Relaxed structures: amorphous Al51Si49 oxynitride with 43% N

A learned potential made each cell by melting and quenching, and DFT then relaxed it at 0 K.

A cell of the glass, with its volume free (Al21N25O34Si20), relaxed in r2SCAN+rVV10:
100
Lattice="10.5897 0 0 0 10.5897 0 0 0 10.5897" pbc="T T T"
O 0.412 8.996 0.142
Si 8.14 2.055 0.181
Al 7.348 7.531 0.212
N 1.498 3.351 0.33
O 10.046 4.954 0.546
O 3.886 4.519 0.711
Al 3.706 2.711 0.826
O 7.485 3.376 0.838
Al 3.748 8.887 0.819
Si 1.092 7.823 0.976
Al 6.165 0.666 1.148
Al 5.113 5.73 1.119
N 8.099 0.839 1.429
N 4.48 7.31 1.6
O 5.179 9.874 1.619
N 5.176 2.088 1.928
Si 1.097 3.086 2.016
N 10.543 7.102 2.031
N 2.28 8.612 2.049
O 10.535 1.952 2.07
Si 10.095 5.483 2.091
N 7.456 7.721 2.107
Al 6.497 3.369 2.273
Si 9.488 0.755 2.393
O 2.587 2.416 2.356
Al 5.781 8.399 2.429
O 5.996 5.062 2.535
Al 9.292 8.302 2.662
N 10.378 9.98 2.799
O 8.699 5.227 2.852
N 0.555 4.378 3.026
Al 3.334 7.457 3.137
Al 7.299 6.151 3.243
Al 3.921 1.653 3.291
Al 1.611 9.82 3.291
O 3.228 0.034 3.668
O 7.132 3.037 3.934
O 4.793 8.307 3.91
O 8.954 1.034 3.994
N 8.968 8.484 4.407
Si 10.578 4.484 4.747
N 2.481 6.937 4.681
Al 9.85 9.999 4.744
Si 8.351 2.299 4.786
Al 4.378 9.74 4.814
N 4.332 2.262 4.875
O 9.515 3.314 5.142
N 7.269 6.428 5.089
O 1.101 9.989 5.13
N 10.155 6.118 5.188
O 5.889 10.497 5.171
Al 5.891 2.959 5.321
Si 8.802 7.223 5.464
Si 1.217 6.307 5.689
N 1.287 4.521 5.909
O 7.344 1.873 6.01
Si 3.29 7.427 6.205
N 3.414 9.131 6.232
O 5.799 4.369 6.285
Si 6.193 6.028 6.334
O 9.366 10.551 6.308
Al 3.755 1.802 6.493
Si 6.391 0.499 6.581
Si 1.934 9.882 6.619
N 4.537 6.407 6.669
O 8.94 7.934 6.961
N 1.801 7.113 7.099
O 3.277 3.32 7.156
O 2.549 0.744 7.258
N 5.293 1.468 7.431
Si 1.782 3.976 7.437
Si 8.733 9.512 7.357
Al 4.32 4.745 7.574
N 7.036 9.938 7.575
O 6.865 6.175 7.779
O 1.003 9.503 7.866
O 0.774 3.004 8.254
N 2.58 5.067 8.569
O 0.054 5.851 8.633
Si 1.558 6.501 8.688
O 5.553 3.834 8.848
Si 5.397 2.122 8.993
N 9.054 10.026 8.97
O 8.464 4.482 9.141
Al 6.863 5.077 9.092
Al 2.9 0.506 9.181
Si 7.396 10.21 9.243
Al 0.199 9.947 9.357
O 1.18 0.885 9.713
Si 9.467 5.59 9.73
N 6.786 1.267 9.85
N 3.952 1.859 9.824
Si 0.574 2.43 9.767
O 3.355 9.611 9.91
O 9.587 2.212 10.077
O 8.786 7 10.057
O 6.775 9.109 10.249
Al 2.388 4.949 10.434
N 1.872 6.759 10.402
O 6.295 6.069 10.457

A cell of the glass, with its volume free (Al21N25O34Si20), relaxed in r2SCAN+rVV10:
100
Lattice="10.5391 0 0 0 10.5391 0 0 0 10.5391" pbc="T T T"
O 4.331 7.107 0.036
O 7.884 3.013 0.158
Si 8.714 1.636 0.299
O 3.29 1.47 0.44
O 7.816 0.245 0.52
O 10.481 4.682 0.679
Si 0.373 8.334 0.687
O 5.479 3.594 0.95
Al 2.854 6.462 1.063
Al 7.684 7.409 1.129
Al 0.467 2.945 1.168
N 9.575 7.39 1.191
Si 7.171 3.963 1.312
N 7.798 5.531 1.299
O 3.95 9.318 1.325
O 9.821 1.753 1.437
Si 9.51 5.767 1.63
Al 3.734 0.461 1.816
O 1.476 6.121 1.988
O 1.108 9.043 1.957
Al 6.976 10.349 2.027
O 5.489 0.79 2.122
N 6.643 8.522 2.341
Al 5.461 2.567 2.463
Al 4.82 8.328 2.491
O 1.276 3.399 2.645
O 3.894 6.841 2.571
N 7.177 3.055 2.732
O 2.536 0.421 3.045
Si 1.117 5.105 3.16
N 9.962 5.379 3.25
Si 1.368 9.88 3.282
O 8.079 10.368 3.468
O 0.094 0.232 3.598
N 4.098 2.665 3.613
Al 3.872 5.798 4.044
Al 2.397 3.156 4.085
O 5.552 5.363 4.103
Al 7.383 8.595 4.114
O 4.319 9.179 4.076
N 2.329 4.974 4.268
Si 9.299 0.497 4.372
Al 7.763 3.063 4.411
N 7.903 6.934 4.588
N 1.561 8.856 4.662
N 9.241 2.092 4.837
Si 9.401 5.777 4.862
Si 6.787 5.764 5.037
Si 3.131 8.497 5.044
Si 4.73 2.616 5.161
O 8.008 4.65 5.165
O 6.323 2.729 5.387
O 3.874 7.058 5.372
O 1.519 2.412 5.519
O 10.362 4.501 5.555
N 6.649 9.433 5.578
Al 5.006 10.119 5.613
O 10.195 6.942 5.7
O 9.355 9.914 5.694
Si 10.459 2.925 5.769
Al 0.179 8.525 5.93
O 3.845 3.599 6.148
N 4.491 1.214 6.167
O 3.559 9.294 6.425
O 6.04 5.667 6.581
Si 7.819 9.926 6.699
Al 3.061 2.22 6.999
Al 4.686 6.924 7.008
N 7.433 0.922 7.293
Al 5.912 2.028 7.372
N 10.067 2.515 7.369
O 1.105 8.598 7.5
Al 2.413 9.81 7.746
Si 8.455 2.145 7.911
N 7.227 3.358 7.941
O 5.801 7.874 7.959
N 8.353 8.936 7.955
N 1.9 1.116 8.147
Si 6.691 4.947 8.093
N 3.256 6.757 8.084
O 7.745 6.155 8.461
Si 7.295 7.74 8.549
Al 1.532 7.133 8.566
Si 0.395 1.9 8.705
N 4.337 2.258 8.665
O 0.674 5.618 8.769
N 5.305 4.992 9.062
N 3.579 9.946 9.121
N 9.322 1.237 9.276
Si 3.345 1.044 9.389
Si 3.997 5.99 9.364
Al 8.708 9.764 9.608
N 0.998 2.936 9.907
Si 1.178 4.625 9.907
Al 4.473 3.6 9.977
O 7.421 8.259 10.129
N 2.919 4.912 10.331
Al 3.428 8.654 10.301
O 10.271 9.456 10.254
N 1.786 7.703 10.389

A cell of the glass, with its volume free (Al21N25O34Si20), relaxed in r2SCAN+rVV10:
100
Lattice="10.4137 0 0 0 10.4137 0 0 0 10.4137" pbc="T T T"
Al 7.766 4.272 0.157
Al 5.906 1.06 0.364
O 6.87 2.575 0.488
Si 2.039 4.268 0.675
Al 8.491 1.787 0.89
N 6.119 5.285 0.923
O 5.498 8.733 1.028
Si 3.015 1.602 1.107
N 3.385 3.259 1.115
Al 7.251 8.806 1.235
O 10.309 10.017 1.241
O 4.387 0.668 1.33
O 7.253 0.2 1.43
N 2.809 5.736 1.398
O 0.734 3.945 1.63
Al 4.457 4.654 1.613
O 8.693 5.18 1.576
Al 4.073 9.197 2.049
Si 7.254 5.979 2.067
O 2.097 1.049 2.394
Si 10.151 4.918 2.428
N 7.509 7.548 2.477
O 2.713 8.126 2.495
N 9.047 1.615 2.639
O 0.464 6.364 2.583
Al 0.306 0.407 2.718
Si 2.093 6.667 2.745
Al 7.62 0.574 3.247
O 4.603 4.708 3.367
O 7.113 5.141 3.494
O 6.191 1.388 3.736
O 0.265 9.393 3.712
N 4.78 9.414 3.804
N 9.613 4.147 3.896
Si 9.52 2.417 4.098
O 0.503 1.62 4.216
O 2.288 3.361 4.188
Al 2.294 1.582 4.257
N 2.507 6.05 4.313
Al 7.674 7.92 4.272
Si 5.11 0.522 4.542
Si 3.291 4.539 4.453
N 7.889 9.712 4.527
Al 5.741 5.14 4.745
Si 8.402 5.054 4.654
O 4.036 1.726 4.838
N 8.693 6.611 5.177
N 6.098 7.168 5.217
Si 4.939 8.451 5.244
Si 0.804 9.382 5.219
N 2.236 10.349 5.229
N 8.514 1.914 5.415
N 4.339 4.487 5.807
N 7.305 4.459 5.817
Si 2.323 6.886 5.802
Si 8.551 0.148 5.851
N 0.934 7.781 5.88
O 3.663 7.783 6.008
N 5.004 10.052 6.256
N 10.073 10.052 6.35
Si 7.528 2.871 6.524
Al 9.849 6.993 6.534
Al 4.37 2.735 6.572
Al 7.121 6.299 6.604
Si 3.201 10.386 6.608
N 6.055 2.09 6.874
O 3.181 1.522 7.216
O 2.445 5.829 7.151
O 7.604 10.379 7.199
Si 6.097 0.509 7.523
O 10.324 5.622 7.529
Al 4.136 5.174 7.63
O 8.296 7.405 7.565
Al 0.743 0.17 7.688
O 5.902 5.634 7.76
N 2.344 9.603 7.782
O 8.377 3.056 7.89
O 0.68 1.896 8.132
O 3.832 3.531 8.162
Si 1.233 5.66 8.449
Al 2.383 2.556 8.679
Al 9.599 2.427 8.899
N 5.644 0.229 9.146
Si 7.884 7.485 9.144
Si 1.96 8.719 9.126
O 6.214 7.755 9.187
O 0.43 9.544 9.181
N 1.462 7.089 9.316
N 1.592 4.283 9.425
O 4.116 5.95 9.377
Al 5.862 6.001 9.53
O 7.797 5.865 9.569
Al 4.999 9.035 9.737
O 9.052 0.868 9.807
O 2.357 1.413 10.069
N 8.466 8.591 10.224
N 3.275 8.69 10.24
Si 9.647 9.788 10.255
O 9.195 3.242 10.407
Al 2.971 6.865 10.352

A cell of the glass, with its volume free (Al21N25O34Si20), relaxed in r2SCAN+rVV10:
100
Lattice="10.2658 0 0 0 10.2658 0 0 0 10.2658" pbc="T T T"
O 9.173 8.134 0.15
O 1.002 9.732 0.085
Si 6.219 10.21 0.294
N 7.166 1.38 0.425
N 7.702 4.116 0.778
N 3.145 2.273 0.925
N 3.415 5.101 0.863
O 9.891 2.031 1.003
Si 6.513 2.918 0.963
Si 2.262 3.765 0.967
Al 10.263 7.111 1.082
O 4.951 7.533 1.254
N 3.06 9.594 1.317
Si 1.386 9.606 1.725
Si 2.945 0.984 1.988
N 9.754 5.769 2.041
O 6.212 9.737 1.955
Al 3.914 6.326 2.107
Si 8.447 4.761 2.212
O 1.36 3.696 2.303
O 0.649 8.304 2.352
Al 4.532 8.963 2.38
N 1.377 0.773 2.596
N 6.152 2.803 2.628
Al 0.038 2.124 2.784
O 7.155 5.641 3.041
O 4.199 0.629 3.072
O 3.472 7.717 3.229
O 8.788 1.023 3.313
N 9.124 3.644 3.342
Al 7.55 10.006 3.341
Al 0.389 4.912 3.464
O 4.538 5.501 3.529
N 8.389 8.409 3.61
Si 5.254 1.754 3.672
Al 5.784 4.313 3.752
Si 7.384 7.112 4.004
O 5.87 7.805 4.115
Al 10.148 8.168 4.095
Al 8.014 2.399 4.201
O 4.284 2.948 4.238
N 6.462 0.891 4.577
O 0.764 2.436 4.643
O 1.841 4.763 4.583
O 0.285 6.53 4.565
Al 4.4 6.95 4.579
Al 2.591 3.122 4.968
O 6.861 3.674 5.02
O 7.823 6.442 5.389
O 0.796 8.971 5.396
Al 1.56 6.168 5.724
O 2.687 1.556 5.83
Si 0.148 2.381 6.143
N 8.664 2.361 6.145
O 5.448 5.484 6.097
N 3.341 6.898 6.124
Si 6.192 0.575 6.309
O 3.284 4.027 6.373
Si 7.259 3.278 6.557
N 4.711 10.147 6.667
Si 4.011 5.402 6.8
Al 6.904 6.248 6.816
O 0.157 0.794 6.888
Si 0.906 9.52 6.91
O 6.228 2.11 7.033
Si 3.353 0.841 7.089
N 7.48 10.012 7.119
O 5.853 7.771 7.201
Al 4.057 8.466 7.213
N 0.759 3.456 7.253
O 1.161 6.296 7.492
Al 8.74 1.004 7.573
O 7.296 4.555 7.596
N 2.455 9.7 7.675
O 8.052 7.2 7.944
Al 2.448 3.545 7.962
Si 7.086 8.598 7.978
N 10.211 8.672 8.009
N 3.329 2.01 8.357
Al 9.919 6.871 8.384
N 3.574 5.118 8.468
Al 10.199 3.825 8.816
O 8.88 2.579 8.854
Al 2.412 6.557 8.911
O 9.299 5.324 9.086
N 3.812 7.876 9.084
O 9.046 0.314 9.33
Al 7.55 5.031 9.427
Si 9.944 9.232 9.535
N 5.921 5.947 9.634
N 6.537 8.774 9.617
Al 3.127 9.554 9.644
Si 4.183 1.971 9.793
O 1.462 3.836 9.759
Si 4.615 4.851 9.848
N 4.721 0.393 9.939
Si 5.351 7.525 9.899
N 5.314 3.279 10.004
O 1.078 6.883 9.967
Si 8.757 1.695 10.259

A cell of the glass, with its volume free (Al21N25O34Si20), relaxed in r2SCAN+rVV10:
100
Lattice="10.6163 0 0 0 10.6163 0 0 0 10.6163" pbc="T T T"
O 3.891 9.46 0.021
Si 3.686 0.532 0.157
N 2.005 7.096 0.249
N 7.232 7.743 0.242
O 0.161 10.208 0.232
N 4.135 2.217 0.393
Si 8.605 3.069 0.366
Si 3.585 7.905 0.419
O 9.134 1.461 0.488
Si 9.192 10.474 0.501
O 6.056 5.508 1.136
N 3.122 4.759 1.26
Al 1.373 0.515 1.436
Al 0.512 3.642 1.544
Si 3.287 3.062 1.616
N 9.31 3.694 1.735
O 1.633 2.339 1.768
O 9.098 6.591 1.786
Si 8.017 7.824 1.775
N 8.726 9.444 1.771
O 3.182 0.35 1.855
Al 4.598 5.644 2.044
Al 1.963 6.292 1.993
N 3.877 7.397 2.035
Si 9.452 5.178 2.511
N 0.598 5.091 2.709
N 0.568 10.374 2.976
O 7.059 7.62 3.082
N 3.833 2.824 3.213
Si 9.592 9.761 3.247
Al 3.739 1 3.451
Si 3.443 7.862 3.616
O 4.227 5.392 3.73
N 1.904 7.059 3.821
O 8.646 5.062 3.9
O 9.666 8.321 3.988
N 3.16 9.487 4.059
O 8.677 0.146 4.163
O 5.112 0.438 4.293
Si 1.65 10.226 4.296
Al 1.275 5.389 4.431
Si 3.942 3.984 4.456
O 2.245 1.139 4.623
Si 6.682 7.729 4.67
N 4.844 7.789 4.705
Al 0.46 7.802 4.858
Si 4.846 9.627 5.039
N 6.601 9.315 5.285
Si 7.603 0.044 5.397
N 2.305 4.148 5.431
Si 8.833 5.574 5.404
O 10.47 6.152 5.394
O 5.107 3.788 5.524
Al 1.519 2.438 5.588
N 0.86 9.488 5.675
N 10.429 1.894 5.773
N 7.562 6.648 5.75
O 6.935 1.412 5.869
Al 10.36 0.182 6.402
Al 5.666 2.432 6.437
O 8.892 4.301 6.432
Al 4.106 7.557 6.41
O 2.409 7.316 6.561
O 4.104 1.613 6.66
N 4.114 9.462 6.731
O 8.634 10.336 6.682
Si 9.744 2.94 6.943
Al 2.096 9.014 7.046
O 5.124 6.406 7.142
Al 1.978 4.644 7.465
Al 6.869 6.753 7.478
Si 3.808 0.331 7.557
O 2.188 0.203 7.706
N 0.551 3.422 7.764
O 8.555 2.231 7.904
N 5.862 3.205 8.09
Al 5.072 4.898 8.082
O 10.375 0.304 8.218
O 7.373 8.239 8.181
Al 8.649 0.526 8.279
N 3.425 4.33 8.713
N 1.002 5.753 8.679
O 1.421 8.758 8.674
Al 7.394 3.768 8.968
N 6.656 5.593 8.979
O 4.382 0.775 9.058
Si 0.069 4.358 9.147
Al 1.101 10.437 9.202
Al 4.503 2.687 9.268
Al 0.741 7.364 9.484
N 9.123 4.071 9.642
O 9.667 7.808 9.613
Si 8.165 8.324 9.553
O 8.288 10.07 9.73
Al 2.438 5.203 10.113
O 4.648 7.014 10.114
O 2.102 0.696 10.331
Si 6.195 6.418 10.424
O 7.074 2.929 10.529
O 1.003 4.058 10.511
